Relaxed structures: Pm-3m AuZn(110) on C2/m Al2O3(100)

6 cells of AuZn(110) on 5 of Al2O3(100), with [001] along [011]; the film is strained by +1.0% and −3.6% in the plane and +1.2% along its normal. The learned potential PET-MAD placed the film on the substrate, for up to three pairs of terminations. DFT then relaxed up to 6 Å on each side of the interface, with the rest of the substrate held and the rest of the film rigid, and the same atoms of each slab alone.

The interface (80 Al, 36 Au, 120 O and 36 Zn atoms), relaxed in r2SCAN+rVV10:
272
Lattice="2.9028 5.6097 0 -11.6114 5.6097 0 0 0 50.4" pbc="T T F"
O -1.451 1.139 7.559
O -7.258 4.311 7.584
O -4.355 4.311 7.584
O -1.452 4.311 7.584
O 1.451 4.311 7.584
O -10.16 6.749 7.559
O -7.257 6.749 7.559
O -4.354 6.749 7.559
O -1.451 6.749 7.559
O -7.258 9.92 7.584
Al -8.708 5.534 7.817
Al -5.805 5.534 7.817
Al -2.902 5.534 7.817
Al 0 5.534 7.817
Al -8.708 11.144 7.817
Al -4.354 2.719 8.397
Al -1.451 2.719 8.397
Al -10.159 8.329 8.397
Al -7.256 8.329 8.397
Al -4.354 8.329 8.397
O -2.902 2.703 9.412
O 0.001 2.703 9.412
O -8.708 8.312 9.412
O -5.805 8.312 9.412
O -2.902 8.312 9.412
O -8.708 5.559 9.636
O -5.805 5.559 9.636
O -2.902 5.559 9.636
O 0.001 5.559 9.636
O -8.708 11.168 9.636
Al -10.159 5.522 10.603
Al -7.256 5.522 10.603
Al -4.354 5.522 10.603
Al -1.451 5.522 10.603
Al 1.452 5.522 10.603
Al -2.902 2.798 11.294
Al 0.001 2.798 11.294
Al -8.708 8.408 11.294
Al -5.805 8.408 11.294
Al -2.902 8.408 11.294
O -7.256 3.965 11.387
O -4.354 3.965 11.387
O -1.451 3.965 11.387
O 1.452 3.965 11.387
O -7.256 9.575 11.387
O -1.451 1.454 11.492
O -10.159 7.064 11.492
O -7.256 7.064 11.492
O -4.353 7.064 11.492
O -1.451 7.064 11.492
O -2.903 2.636 13.24
O 0 2.636 13.24
O -8.709 8.245 13.24
O -5.806 8.245 13.24
O -2.903 8.245 13.24
O 0 0.106 13.368
Al -1.451 1.284 13.41
O -8.709 5.715 13.368
O -5.806 5.715 13.368
O -2.903 5.715 13.368
O 0 5.715 13.368
Al -10.16 6.894 13.41
Al -7.257 6.894 13.41
Al -4.354 6.894 13.41
Al -1.451 6.894 13.41
Al -5.806 4.162 14.178
Al -2.903 4.162 14.178
Al 0 4.162 14.178
Al -8.709 9.772 14.178
Al -5.806 9.772 14.178
O -7.257 4.113 15.16
O -4.354 4.113 15.16
O -1.451 4.113 15.16
O 1.451 4.113 15.16
O -7.257 9.722 15.16
O -1.451 1.406 15.269
O -10.16 7.016 15.269
O -7.257 7.016 15.269
O -4.354 7.016 15.269
O -1.451 7.016 15.269
Al 0 1.357 16.25
Al -8.709 6.966 16.25
Al -5.806 6.966 16.25
Al -2.903 6.966 16.25
Al 0 6.966 16.25
Al -7.257 4.235 17.019
Al -4.354 4.235 17.019
Al -1.451 4.235 17.019
Al 1.451 4.235 17.019
Al -7.257 9.845 17.019
O -8.709 5.413 17.061
O -5.806 5.413 17.061
O -2.903 5.413 17.061
O 0 5.413 17.061
O -8.709 11.023 17.061
O -5.806 2.883 17.189
O -2.903 2.883 17.189
O 0 2.883 17.189
O -8.709 8.493 17.189
O -5.806 8.493 17.189
O -7.257 4.061 18.942
O -4.354 4.061 18.942
O -1.451 4.061 18.942
O 1.451 4.061 18.942
O -7.257 9.671 18.942
O -1.451 1.531 19.07
Al -2.903 2.709 19.112
Al 0 2.709 19.112
O -10.16 7.141 19.07
O -7.257 7.141 19.07
O -4.354 7.141 19.07
O -1.451 7.141 19.07
Al -8.709 8.319 19.112
Al -5.806 8.319 19.112
Al -2.903 8.319 19.112
Al -10.16 5.587 19.88
Al -7.257 5.587 19.88
Al -4.354 5.587 19.88
Al -1.451 5.587 19.88
Al 1.451 5.587 19.88
O -8.709 5.538 20.862
O -5.806 5.538 20.862
O -2.903 5.538 20.862
O 0 5.538 20.862
O -8.709 11.148 20.862
O -5.806 2.831 20.971
O -2.903 2.831 20.971
O 0 2.831 20.971
O -8.709 8.441 20.971
O -5.806 8.441 20.971
Al -4.354 2.782 21.952
Al -1.451 2.782 21.952
Al -10.16 8.391 21.952
Al -7.257 8.391 21.952
Al -4.354 8.392 21.952
Al 0 0.05 22.72
Al -8.709 5.66 22.72
Al -5.806 5.66 22.72
Al -2.903 5.66 22.72
Al 0 5.66 22.72
O -1.451 1.228 22.762
O -10.16 6.838 22.762
O -7.257 6.838 22.762
O -4.354 6.838 22.762
O -1.451 6.838 22.762
O -7.257 4.308 22.89
O -4.354 4.308 22.89
O -1.451 4.308 22.89
O 1.451 4.308 22.89
O -7.257 9.918 22.89
O -8.709 5.483 24.647
O -5.801 5.484 24.649
O -2.905 5.486 24.647
O -0.003 5.485 24.646
O -8.709 11.095 24.645
O -5.805 2.971 24.768
O -2.907 2.972 24.768
O -0.001 2.973 24.766
Al -7.258 4.141 24.833
Al -4.355 4.142 24.832
Al -1.453 4.14 24.831
Al 1.453 4.141 24.831
O -8.71 8.58 24.759
O -5.801 8.578 24.767
Al -7.258 9.748 24.832
Al -2.906 1.412 25.546
Al 0.003 1.413 25.547
Al -8.714 7.024 25.546
Al -2.907 7.024 25.549
Al -5.798 7.021 25.553
O -1.452 1.386 26.511
O -10.162 6.985 26.522
O -7.257 6.983 26.504
O -4.348 6.975 26.537
O -1.458 6.974 26.52
O -7.257 4.229 26.714
O -4.352 4.244 26.718
O -1.457 4.247 26.715
O 1.453 4.243 26.709
O -7.263 9.852 26.71
Al -8.715 4.219 27.711
Al -5.808 4.215 27.72
Al -2.903 4.21 27.717
Al 0.002 4.218 27.711
Al -8.711 9.833 27.723
Al -1.448 1.412 28.332
Al -7.269 7.014 28.32
Al -1.433 7.02 28.338
Al -10.156 7.015 28.36
Al -4.378 7.034 28.371
O -2.903 2.634 28.526
O 0.003 2.642 28.537
O 0.003 5.795 28.54
O -8.707 8.242 28.517
O -5.822 8.248 28.532
O -2.891 8.225 28.519
O -0.011 0.188 28.572
O -8.702 5.784 28.559
O -5.814 5.792 28.552
O -2.903 5.756 28.659
Zn -2.947 5.473 30.98
Zn 0.882 3.577 31.527
Zn -8.263 4.514 31.533
Au -5.578 5.042 31.547
Au -0.349 5.938 31.521
Zn -0.556 0.824 31.569
Zn -4.448 2.673 31.562
Au -1.788 3.178 31.565
Au -9.511 6.858 31.593
Au -4.187 7.727 31.56
Au -8.045 9.702 31.634
Zn -6.85 7.366 31.653
Zn -2.523 1.731 33.739
Zn -6.343 3.614 33.709
Zn -1.055 4.564 33.739
Zn -10.246 5.49 33.827
Zn -4.915 6.405 33.8
Zn -8.791 8.275 33.812
Au 0.143 2.217 33.937
Au -3.682 4.09 33.886
Au 1.601 5.006 33.87
Au -7.586 5.933 33.91
Au -2.279 6.876 33.919
Au -6.098 8.763 33.934
Au -5.657 4.995 36.042
Au -0.334 5.953 36.048
Zn -0.578 0.785 36.113
Zn -4.422 2.684 36.103
Au -1.765 3.138 36.063
Zn 0.891 3.631 36.117
Zn -8.311 4.554 36.133
Zn -2.997 5.47 36.115
Au -9.524 6.894 36.095
Zn -6.848 7.339 36.121
Au -4.183 7.827 36.083
Au -8.061 9.675 36.066
Zn -2.496 1.737 38.33
Au 0.165 2.205 38.33
Zn -6.367 3.607 38.33
Au -3.706 4.075 38.33
Zn -1.045 4.542 38.33
Au 1.616 5.01 38.33
Zn -10.237 5.477 38.33
Au -7.576 5.945 38.33
Zn -4.915 6.412 38.33
Au -2.254 6.88 38.33
Zn -8.786 8.282 38.33
Au -6.125 8.749 38.33
Au -1.77 3.142 40.537
Au -5.641 5.011 40.537
Au -0.319 5.946 40.537
Au -9.511 6.881 40.537
Au -4.189 7.816 40.537
Au -8.06 9.686 40.537
Zn -0.562 0.804 40.57
Zn -4.433 2.674 40.57
Zn 0.889 3.609 40.57
Zn -8.303 4.544 40.57
Zn -2.981 5.479 40.57
Zn -6.852 7.349 40.57
Au 0.162 2.202 42.773
Au -3.708 4.071 42.773
Au 1.614 5.006 42.773
Au -7.578 5.941 42.773
Au -2.257 6.876 42.773
Au -6.127 8.746 42.773
Zn -2.499 1.736 42.9
Zn -6.37 3.605 42.9
Zn -1.048 4.54 42.9
Zn -10.24 5.475 42.9
Zn -4.918 6.41 42.9
Zn -8.789 8.28 42.9

The strained slab of Pm-3m AuZn(110) alone (36 Au and 36 Zn atoms), relaxed in r2SCAN+rVV10:
72
Lattice="2.9028 5.6097 0 -11.6114 5.6097 0 0 0 25.6" pbc="T T F"
Zn -0.551 0.792 7.102
Zn -4.419 2.663 7.097
Zn 0.896 3.594 7.094
Zn -8.302 4.527 7.096
Zn -2.978 5.463 7.099
Zn -6.836 7.339 7.099
Au -1.762 3.13 7.199
Au -5.64 4.994 7.2
Au -0.313 5.931 7.203
Au -9.498 6.871 7.201
Au -4.176 7.807 7.2
Au -8.058 9.67 7.198
Zn -2.487 1.727 9.399
Zn -6.358 3.596 9.406
Zn -1.039 4.529 9.405
Zn -10.232 5.464 9.395
Zn -4.909 6.401 9.394
Zn -8.775 8.272 9.404
Au 0.175 2.195 9.493
Au -3.699 4.064 9.496
Au 1.621 4.997 9.492
Au -7.57 5.932 9.49
Au -2.246 6.867 9.489
Au -6.116 8.739 9.497
Zn -0.554 0.792 11.701
Zn -4.429 2.66 11.702
Au -1.766 3.127 11.68
Zn 0.896 3.596 11.704
Zn -8.292 4.533 11.704
Au -5.631 5.002 11.678
Zn -2.97 5.468 11.703
Au -0.311 5.936 11.676
Au -9.507 6.867 11.675
Zn -6.848 7.335 11.702
Au -4.187 7.801 11.677
Au -8.053 9.675 11.679
Zn -2.483 1.723 13.922
Au 0.178 2.191 13.922
Zn -6.354 3.593 13.922
Au -3.693 4.061 13.922
Zn -1.032 4.528 13.922
Au 1.629 4.996 13.922
Zn -10.224 5.463 13.922
Au -7.563 5.931 13.922
Zn -4.902 6.398 13.922
Au -2.241 6.866 13.922
Zn -8.773 8.268 13.922
Au -6.112 8.736 13.922
Au -1.757 3.128 16.129
Au -5.628 4.998 16.129
Au -0.306 5.933 16.129
Au -9.498 6.867 16.129
Au -4.176 7.802 16.129
Au -8.047 9.672 16.129
Zn -0.549 0.79 16.162
Zn -4.419 2.66 16.162
Zn 0.902 3.595 16.162
Zn -8.29 4.53 16.162
Zn -2.968 5.465 16.162
Zn -6.838 7.335 16.162
Au 0.176 2.188 18.365
Au -3.695 4.058 18.365
Au 1.627 4.992 18.365
Au -7.565 5.927 18.365
Au -2.243 6.862 18.365
Au -6.114 8.732 18.365
Zn -2.486 1.722 18.491
Zn -6.357 3.592 18.491
Zn -1.035 4.527 18.491
Zn -10.227 5.461 18.491
Zn -4.905 6.396 18.491
Zn -8.776 8.266 18.491
